Relaxed structures from a DFT study of interstitial Fe at the perfect screw dislocation in Si (Fd-3m)

They can include metastable forms and reference structures, such as a clean host or a free molecule. Learned potentials proposed many of the starting structures, and made any amorphous part.

The defect in the dipole's cell (FeSi576, charge -1, net moment 2.6 μB), relaxed in r2SCAN:
577
Lattice="20.3435 -18.8596 1.9249 19.8426 18.8596 -1.9245 0 0 15.3992" pbc="T T T"
Si 28.877 9.832 -0.916
Si 26.634 6.732 -0.682
Si 13.279 8.969 -0.701
Si 26.645 9.081 -0.698
Si 13.275 6.613 -0.63
Si 15.499 9.774 -0.56
Si 24.409 13.012 -0.564
Si 17.757 5.875 -0.46
Si 24.42 5.927 -0.496
Si 19.968 9.039 -0.49
Si 22.189 9.846 -0.521
Si 15.499 12.132 -0.541
Si 22.187 12.204 -0.484
Si 17.718 12.935 -0.46
Si 24.426 3.571 -0.363
Si 19.973 6.683 -0.438
Si 22.218 2.763 -0.281
Si 17.784 3.521 -0.314
Si 17.701 15.291 -0.344
Si 19.914 16.105 -0.31
Si 30.853 3.689 -0.094
Si 19.857 18.456 -0.075
Si 15.733 0.362 -0.024
Si 39.07 0.386 -0.023
Si 13.569 -0.456 0.051
Si 5.601 0.444 0.072
Si 34.424 3.424 0.21
Si 28.779 0.536 0.323
Si 5.492 2.788 0.348
Si 24.637 -3.509 0.4
Si 13.505 -2.815 0.365
Si 26.855 -2.698 0.54
Si 7.723 3.512 0.602
Si 11.302 -6.02 0.731
Si 11.319 -3.701 0.651
Si 7.712 5.887 0.697
Si 29.138 -6.66 0.828
Fe 32.39 2.323 1.027
Si 9.926 6.658 1.043
Si 29.952 6.817 0.994
Si 9.923 9.023 0.96
Si 29.981 9.138 1.006
Si 9.047 -6.673 1.062
Si 31.354 -5.877 1.157
Si 31.328 -3.493 1.231
Si 12.157 9.774 1.175
Si 12.206 2.677 1.345
Si 14.406 5.845 1.341
Si 27.719 6.037 1.254
Si 25.535 9.859 1.271
Si 25.539 12.222 1.317
Si 14.362 12.96 1.342
Si 6.765 -2.662 1.381
Si 33.535 -2.687 1.438
Si 27.556 3.718 1.418
Si 16.628 6.643 1.439
Si 23.309 6.711 1.437
Si 16.623 8.999 1.378
Si 23.309 9.068 1.392
Si 18.843 9.806 1.431
Si 4.547 -3.485 1.497
Si 14.424 3.487 1.492
Si 21.092 5.903 1.498
Si 18.838 12.161 1.459
Si 21.056 12.967 1.461
Si 10.289 -0.551 1.603
Si 18.906 2.733 1.646
Si 25.431 2.795 1.625
Si 21.114 3.546 1.636
Si 21.034 15.321 1.586
Si 33.452 -0.276 1.681
Si 35.718 0.38 1.85
Si 23.319 -0.392 1.934
Si 2.204 0.418 1.889
Si 12.407 0.354 1.885
Si 18.984 0.383 1.912
Si 25.478 0.43 1.869
Si 16.779 -0.434 1.959
Si 6.683 -0.336 2.019
Si 35.595 2.717 2.142
Si 19.177 -16.121 2.152
Si 21.384 -15.305 2.187
Si 21.269 -3.549 2.215
Si 16.831 -2.787 2.191
Si 21.351 -12.951 2.323
Si 19.082 -6.71 2.34
Si 14.62 -3.59 2.295
Si 23.477 -2.733 2.262
Si 4.369 3.576 2.275
Si 16.869 -12.238 2.362
Si 23.568 -12.147 2.401
Si 16.867 -9.877 2.423
Si 23.565 -9.79 2.437
Si 19.088 -9.067 2.379
Si 14.631 -5.943 2.426
Si 21.299 -5.902 2.351
Si 14.65 -13.074 2.457
Si 25.786 -6.627 2.511
Si 10.155 -2.772 2.519
Si 31.006 3.617 2.542
Si 12.401 -9.08 2.642
Si 25.784 -8.982 2.573
Si 12.415 -6.733 2.643
Si 28.029 -3.488 2.58
Si 8.823 2.869 2.647
Si 28.022 -5.857 2.696
Si 28.773 0.588 2.841
Si 31.097 5.948 2.812
Si 8.716 0.563 2.926
Si 11.059 5.853 3.035
Si 28.862 9.888 2.98
Si 32.5 -6.73 3.079
Si 7.929 -5.858 3.058
Si 13.273 9.004 3.148
Si 7.945 -3.491 3.162
Si 30.239 -2.754 3.194
Si 28.827 2.896 3.179
Si 11.068 3.486 3.178
Si 13.281 6.641 3.222
Si 26.626 6.75 3.225
Si 26.638 9.104 3.193
Si 15.497 9.793 3.272
Si 22.186 9.839 3.329
Si 15.489 12.155 3.277
Si 24.406 13.002 3.278
Si 34.684 -3.523 3.359
Si 17.752 5.865 3.389
Si 24.41 5.944 3.373
Si 19.969 6.676 3.411
Si 19.966 9.033 3.357
Si 22.185 12.196 3.364
Si 17.714 12.943 3.382
Si 36.916 -2.771 3.507
Si 3.4 -2.718 3.475
Si 15.561 2.696 3.476
Si 17.776 3.51 3.535
Si 24.377 3.59 3.541
Si 17.695 15.299 3.493
Si 19.909 16.108 3.535
Si 22.191 2.766 3.608
Si 36.879 -0.42 3.73
Si 26.75 -0.336 3.74
Si 3.252 -0.378 3.802
Si 15.606 0.354 3.835
Si 22.278 0.413 3.849
Si 32.463 0.437 3.777
Si 39.086 0.391 3.797
Si 19.848 18.459 3.787
Si 13.382 -0.461 3.933
Si 20.091 -0.408 3.869
Si 5.416 0.437 3.888
Si 22.505 -16.093 4.084
Si 17.997 -15.336 4.079
Si 17.947 -3.575 4.131
Si 20.156 -2.759 4.111
Si 30.375 -0.53 4.11
Si 24.628 -3.49 4.247
Si 13.492 -2.804 4.214
Si 5.488 2.796 4.194
Si 34.49 3.498 4.168
Si 18.005 -12.986 4.262
Si 24.69 -12.93 4.327
Si 20.226 -12.182 4.256
Si 20.217 -9.825 4.304
Si 22.44 -9.02 4.347
Si 15.751 -6.732 4.336
Si 22.433 -6.662 4.299
Si 17.969 -5.93 4.259
Si 32.242 2.752 4.333
Si 13.515 -12.25 4.432
Si 15.75 -9.089 4.364
Si 24.655 -5.852 4.393
Si 26.846 -2.665 4.364
Si 26.912 -12.148 4.5
Si 13.531 -9.895 4.508
Si 26.91 -9.793 4.513
Si 11.26 -3.522 4.468
Si 7.669 3.686 4.485
Si 11.262 -5.895 4.572
Si 7.672 6.005 4.561
Si 29.142 -6.68 4.682
Si 29.138 -9.039 4.757
Si 29.987 6.705 4.795
Si 9.927 9.027 4.811
Si 30.002 9.057 4.83
Si 9.036 -6.623 4.947
Si 9.923 6.669 4.887
Si 31.394 -6.009 4.993
Si 31.406 -3.688 5.054
Si 27.777 5.909 5.096
Si 12.156 9.779 5.051
Si 25.514 9.888 5.133
Si 6.776 -2.697 5.204
Si 12.215 2.648 5.224
Si 27.767 3.534 5.214
Si 14.404 5.834 5.187
Si 16.621 9.002 5.215
Si 25.521 12.24 5.179
Si 14.384 12.905 5.204
Si 4.554 -3.502 5.336
Si 33.589 -2.784 5.311
Si 14.432 3.471 5.347
Si 16.626 6.643 5.284
Si 23.297 6.719 5.299
Si 23.299 9.075 5.252
Si 18.844 9.806 5.278
Si 18.84 12.164 5.302
Si 21.06 12.972 5.307
Si 8.698 0.532 5.447
Si 25.547 2.793 5.438
Si 21.083 5.909 5.354
Si 21.042 15.329 5.427
Si 18.887 2.735 5.506
Si 21.089 3.554 5.506
Si 33.66 -0.418 5.591
Si 6.579 -0.371 5.724
Si 18.962 0.383 5.743
Si 25.671 0.446 5.685
Si 35.833 0.371 5.709
Si 16.774 -0.438 5.765
Si 23.45 -0.375 5.777
Si 2.21 0.415 5.781
Si 12.305 0.323 5.88
Si 19.144 -16.119 5.969
Si 21.366 -15.313 6.017
Si 16.823 -2.788 6.033
Si 35.661 2.71 6.025
Si 14.614 -3.598 6.141
Si 21.284 -3.534 6.069
Si 23.499 -2.718 6.12
Si 4.371 3.574 6.117
Si 21.353 -12.959 6.168
Si 16.876 -12.212 6.213
Si 23.572 -12.156 6.249
Si 19.095 -9.053 6.231
Si 19.09 -6.698 6.193
Si 21.309 -5.89 6.202
Si 14.651 -13.009 6.314
Si 16.872 -9.856 6.274
Si 23.563 -9.8 6.285
Si 14.629 -5.952 6.267
Si 25.79 -9.016 6.416
Si 12.406 -6.732 6.445
Si 25.783 -6.654 6.354
Si 28.003 -3.499 6.399
Si 8.828 2.754 6.354
Si 12.4 -9.089 6.46
Si 28.007 -5.866 6.537
Si 10.163 -2.88 6.515
Si 31.111 3.499 6.469
Si 30.364 -0.565 6.636
Si 31.129 5.864 6.629
Si 10.27 -0.574 6.784
Si 28.882 9.828 6.809
Si 7.907 -5.84 6.936
Si 30.255 -2.876 6.9
Si 11.041 5.846 6.878
Si 32.5 -6.727 6.976
Si 11.033 3.478 7.001
Si 26.642 6.734 7.022
Si 13.279 8.966 6.995
Si 26.647 9.084 7.01
Si 7.911 -3.481 7.054
Si 28.907 2.783 7.138
Si 13.275 6.612 7.067
Si 15.503 9.763 7.126
Si 15.508 12.114 7.134
Si 24.404 13.016 7.144
Si 34.723 -3.606 7.215
Si 17.753 5.881 7.243
Si 24.428 5.932 7.211
Si 19.963 9.043 7.213
Si 22.184 9.85 7.187
Si 22.181 12.208 7.221
Si 17.721 12.929 7.233
Si 3.417 -2.719 7.317
Si 15.572 2.705 7.34
Si 19.971 6.686 7.268
Si 17.71 15.284 7.345
Si 36.93 -2.789 7.363
Si 22.232 2.767 7.438
Si 17.778 3.526 7.397
Si 24.445 3.577 7.361
Si 19.92 16.101 7.383
Si 32.412 0.332 7.49
Si 36.899 -0.44 7.61
Si 19.867 18.452 7.615
Si 3.381 -0.376 7.66
Si 20.076 -0.405 7.697
Si 26.663 -0.367 7.721
Si 15.732 0.363 7.679
Si 22.283 0.413 7.655
Si 39.086 0.383 7.661
Si 13.569 -0.456 7.753
Si 5.605 0.44 7.77
Si 22.506 -16.09 7.92
Si 18.037 -15.337 7.935
Si 17.94 -3.568 7.978
Si 20.151 -2.756 7.957
Si 28.785 0.545 7.984
Si 5.495 2.784 8.04
Si 34.539 3.472 8.028
Si 18.011 -12.985 8.108
Si 20.23 -12.18 8.1
Si 22.435 -6.665 8.148
Si 17.964 -5.924 8.109
Si 24.641 -3.505 8.097
Si 13.505 -2.815 8.066
Si 24.692 -12.931 8.184
Si 20.221 -9.825 8.151
Si 15.749 -9.085 8.218
Si 22.442 -9.021 8.194
Si 15.745 -6.728 8.189
Si 24.657 -5.864 8.239
Si 26.862 -2.695 8.235
Si 32.322 2.64 8.227
Si 13.52 -12.231 8.294
Si 7.723 3.508 8.298
Si 26.906 -12.131 8.397
Si 13.52 -9.867 8.361
Si 26.906 -9.781 8.389
Si 11.304 -6.022 8.434
Si 11.319 -3.702 8.353
Si 7.71 5.882 8.395
Si 29.139 -6.674 8.526
Si 29.141 -9.037 8.608
Si 30.022 6.655 8.643
Si 9.924 6.651 8.742
Si 9.921 9.014 8.661
Si 30.023 9.02 8.678
Si 9.05 -6.674 8.782
Si 31.356 -5.909 8.856
Si 31.358 -3.538 8.933
Si 27.763 6.006 8.932
Si 12.155 9.758 8.877
Si 12.199 2.677 9.047
Si 27.778 3.689 9.039
Si 14.402 5.847 9.042
Si 25.539 9.854 8.978
Si 25.539 12.219 9.022
Si 14.389 12.873 9.047
Si 33.61 -2.863 9.14
Si 6.762 -2.662 9.091
Si 16.623 6.649 9.141
Si 23.317 6.709 9.144
Si 16.617 9.006 9.081
Si 23.312 9.067 9.097
Si 18.838 9.808 9.134
Si 4.541 -3.482 9.202
Si 14.416 3.488 9.195
Si 21.098 5.904 9.202
Si 18.832 12.163 9.162
Si 21.05 12.971 9.165
Si 10.286 -0.552 9.306
Si 25.583 2.797 9.286
Si 21.126 3.548 9.348
Si 21.027 15.324 9.29
Si 33.545 -0.538 9.361
Si 18.912 2.736 9.353
Si 35.748 0.34 9.535
Si 23.338 -0.381 9.634
Si 2.211 0.416 9.583
Si 12.403 0.353 9.586
Si 18.985 0.385 9.616
Si 25.506 0.435 9.566
Si 16.779 -0.434 9.661
Si 6.679 -0.336 9.725
Si 19.206 -16.122 9.803
Si 35.786 2.694 9.819
Si 21.404 -15.303 9.857
Si 21.277 -3.542 9.913
Si 16.831 -2.788 9.892
Si 21.352 -12.95 10.017
Si 19.087 -6.703 10.04
Si 21.305 -5.896 10.05
Si 14.619 -3.594 9.997
Si 23.487 -2.725 9.959
Si 4.375 3.575 9.965
Si 16.883 -12.222 10.064
Si 23.569 -12.147 10.097
Si 16.873 -9.865 10.124
Si 23.565 -9.79 10.134
Si 19.095 -9.059 10.079
Si 14.631 -5.949 10.127
Si 14.659 -13.028 10.162
Si 25.787 -6.631 10.209
Si 10.153 -2.775 10.22
Si 12.412 -9.095 10.341
Si 25.784 -8.985 10.271
Si 12.415 -6.746 10.344
Si 28.037 -3.5 10.27
Si 8.816 2.868 10.348
Si 28.024 -5.867 10.391
Si 31.197 3.455 10.354
Si 28.808 0.56 10.501
Si 31.171 5.822 10.502
Si 8.713 0.562 10.63
Si 11.056 5.851 10.737
Si 28.901 9.802 10.665
Si 32.503 -6.753 10.783
Si 7.933 -5.869 10.771
Si 7.945 -3.497 10.871
Si 30.254 -2.785 10.879
Si 28.945 2.851 10.884
Si 11.061 3.485 10.88
Si 13.278 6.638 10.926
Si 26.662 6.716 10.913
Si 13.271 9.001 10.856
Si 26.659 9.073 10.883
Si 15.497 9.784 10.992
Si 22.183 9.841 11.029
Si 15.492 12.14 11.011
Si 24.403 13.002 10.978
Si 34.74 -3.649 11.061
Si 17.748 5.87 11.09
Si 24.439 5.929 11.067
Si 19.967 6.678 11.11
Si 19.962 9.035 11.058
Si 22.181 12.198 11.065
Si 17.713 12.939 11.093
Si 36.936 -2.801 11.207
Si 3.393 -2.715 11.179
Si 15.556 2.696 11.175
Si 17.77 3.512 11.233
Si 24.473 3.574 11.212
Si 17.694 15.293 11.21
Si 19.906 16.107 11.246
Si 22.254 2.766 11.294
Si 36.905 -0.447 11.424
Si 26.778 -0.342 11.432
Si 32.6 0.189 11.388
Si 3.246 -0.375 11.506
Si 15.602 0.353 11.535
Si 22.292 0.415 11.548
Si 39.107 0.376 11.492
Si 19.841 18.458 11.501
Si 13.378 -0.464 11.633
Si 20.101 -0.404 11.568
Si 5.41 0.44 11.591
Si 22.514 -16.094 11.767
Si 18.124 -15.34 11.758
Si 17.951 -3.573 11.831
Si 20.162 -2.757 11.81
Si 30.413 -0.56 11.759
Si 34.757 3.489 11.793
Si 24.634 -3.49 11.942
Si 13.489 -2.809 11.915
Si 32.669 2.485 11.863
Si 5.477 2.798 11.898
Si 18.017 -12.989 11.962
Si 24.689 -12.932 12.024
Si 20.234 -12.178 11.956
Si 20.223 -9.822 12.004
Si 22.444 -9.018 12.046
Si 15.754 -6.733 12.038
Si 22.436 -6.66 11.998
Si 17.972 -5.928 11.96
Si 13.545 -12.249 12.147
Si 15.757 -9.09 12.07
Si 24.658 -5.852 12.091
Si 26.855 -2.672 12.054
Si 26.91 -12.152 12.198
Si 13.538 -9.895 12.218
Si 26.907 -9.798 12.212
Si 11.257 -3.532 12.167
Si 7.661 3.685 12.188
Si 11.264 -5.907 12.269
Si 7.669 6.004 12.262
Si 29.137 -6.692 12.381
Si 29.134 -9.048 12.456
Si 30.035 6.581 12.531
Si 9.925 9.028 12.514
Si 30.029 8.971 12.537
Si 9.054 -6.683 12.637
Si 9.921 6.669 12.589
Si 31.389 -6.029 12.694
Si 31.4 -3.714 12.755
Si 27.794 5.885 12.804
Si 12.153 9.781 12.757
Si 25.523 9.876 12.818
Si 6.771 -2.692 12.903
Si 12.211 2.647 12.924
Si 27.854 3.519 12.935
Si 14.403 5.833 12.889
Si 16.62 9.001 12.931
Si 23.305 9.068 12.942
Si 25.526 12.229 12.869
Si 14.375 12.916 12.938
Si 4.55 -3.5 13.037
Si 33.628 -2.925 12.985
Si 14.428 3.47 13.046
Si 21.088 5.905 13.045
Si 16.624 6.642 12.99
Si 23.305 6.71 12.985
Si 18.843 9.806 12.981
Si 18.839 12.163 13.01
Si 21.059 12.973 13.011
Si 8.695 0.533 13.149
Si 25.608 2.782 13.144
Si 21.04 15.329 13.135
Si 33.741 -0.61 13.24
Si 18.896 2.733 13.19
Si 21.105 3.55 13.179
Si 6.574 -0.368 13.426
Si 35.853 0.344 13.396
Si 18.963 0.381 13.438
Si 25.695 0.435 13.385
Si 16.774 -0.44 13.462
Si 23.465 -0.375 13.474
Si 2.204 0.416 13.489
Si 12.302 0.323 13.579
Si 19.21 -16.132 13.668
Si 21.408 -15.315 13.716
Si 16.822 -2.791 13.731
Si 35.77 2.697 13.728
Si 14.613 -3.602 13.84
Si 21.289 -3.533 13.767
Si 23.506 -2.719 13.817
Si 4.366 3.576 13.829
Si 21.358 -12.961 13.868
Si 16.887 -12.217 13.923
Si 23.575 -12.157 13.949
Si 19.1 -9.053 13.932
Si 19.092 -6.697 13.894
Si 21.312 -5.889 13.902
Si 14.667 -13.032 14.024
Si 16.879 -9.86 13.979
Si 23.563 -9.802 13.985
Si 14.628 -5.958 13.968
Si 25.788 -9.021 14.116
Si 12.403 -6.74 14.147
Si 25.777 -6.661 14.054
Si 27.984 -3.513 14.094
Si 8.825 2.756 14.056
Si 12.401 -9.1 14.164
Si 27.998 -5.875 14.235
Si 10.163 -2.882 14.21
Si 32.477 2.496 14.189
Si 30.3 -0.585 14.274
Si 10.268 -0.576 14.482
Si 31.105 5.906 14.514
Si 7.912 -5.854 14.611
Si 30.224 -2.884 14.583
Si 11.04 5.847 14.579
Si 32.495 -6.723 14.685
Si 7.913 -3.491 14.74
Si 11.031 3.479 14.702
Si 34.703 -3.587 14.967
Si 3.415 -2.718 15.02
Si 32.397 0.242 14.953
Si 15.576 2.703 15.033
Si 28.726 2.81 15.03
Si 36.919 -2.786 15.078
Si 36.881 -0.436 15.326
Si 22.281 0.409 15.348
Si 3.377 -0.374 15.365
Si 20.075 -0.409 15.392
Si 26.661 -0.371 15.436
Si 22.5 -16.091 15.643
Si 18.114 -15.345 15.632
Si 17.939 -3.571 15.676
Si 20.151 -2.759 15.654
Si 18.022 -12.994 15.814
Si 20.236 -12.181 15.803
Si 22.433 -6.666 15.849
Si 17.962 -5.928 15.808
Si 24.692 -12.928 15.886
Si 20.223 -9.827 15.853
Si 15.745 -9.092 15.92
Si 22.443 -9.022 15.895
Si 15.742 -6.733 15.889
Si 24.655 -5.866 15.94
Si 13.509 -12.249 16.019
Si 26.907 -12.127 16.098
Si 13.514 -9.878 16.064
Si 26.908 -9.776 16.091
Si 29.142 -9.026 16.309
